Relaxed structures: P42/mnm RuO2(100) on Fm-3m Cu(110)

2 cells of RuO2(100) on 3 of Cu(110), with [010] along [1-1-2]; the film is strained by −0.6% and −2.2% in the plane and +2.0% along its normal. The learned potential PET-MAD placed the film on the substrate, for up to three pairs of terminations. DFT then relaxed up to 6 Å on each side of the interface, with the rest of the substrate held and the rest of the film rigid, and the same atoms of each slab alone.

The strained slab of P42/mnm RuO2(100) alone (24 O and 12 Ru atoms), relaxed in r2SCAN+rVV10:
36
Lattice="2.5239 3.5694 0 -5.0479 3.5694 0 0 0 26.88" pbc="T T F"
O -0.879 0.913 6.784
O -3.403 2.697 6.784
Ru -1.824 2.252 7.733
Ru -4.348 4.037 7.733
O 0.004 2.16 8.576
O -2.52 3.944 8.576
O -0.011 4.817 9.159
O -2.534 6.602 9.159
Ru 0.746 3.209 10.017
Ru -1.778 4.994 10.017
O -1.03 3.376 10.877
O -3.554 5.16 10.877
O 1.492 4.265 11.442
O -1.032 6.05 11.442
Ru -1.791 2.299 12.306
Ru -4.315 4.084 12.306
O -0.024 2.121 13.173
O -2.547 3.906 13.173
O -0.026 4.798 13.701
O -2.55 6.583 13.701
Ru 0.743 3.196 14.579
Ru -1.781 4.98 14.579
O -1.021 3.379 15.439
O -3.545 5.164 15.439
O 1.502 4.273 16
O -1.022 6.058 16
Ru -1.777 2.313 16.866
Ru -4.301 4.098 16.866
O -0.008 2.139 17.725
O -2.532 3.924 17.725
O 0.005 4.83 18.31
O -2.519 6.615 18.31
Ru 0.702 3.142 19.151
Ru -1.822 4.926 19.151
O -0.905 3.55 20.071
O -3.429 5.335 20.071
